Relaxed crystal structures

Ga(SH)S (Pna21), relaxed in r2SCAN:
{"group": "Pna2_1", "cell": {"a": 6.506, "b": 8.02, "c": 5.993}, "sites": [["Ga", "4a", 0.0589, 0.1124, 0], ["H", "4a", 0.1279, 0.6818, 0.165], ["S", "4a", 0.072, 0.1236, 0.3709], ["S", "4a", 0.0941, 0.6371, 0.3802]]}

BiInS2 (Cmcm), relaxed in r2SCAN:
{"group": "Cmcm", "cell": {"a": 4.109, "b": 24.824, "c": 4.072}, "sites": [["Bi", "4c", 0, 0.1806, 0.25], ["In", "4c", 0, 0.4456, 0.25], ["S", "4c", 0, 0.0794, 0.25], ["S", "4c", 0, 0.3138, 0.25]]}
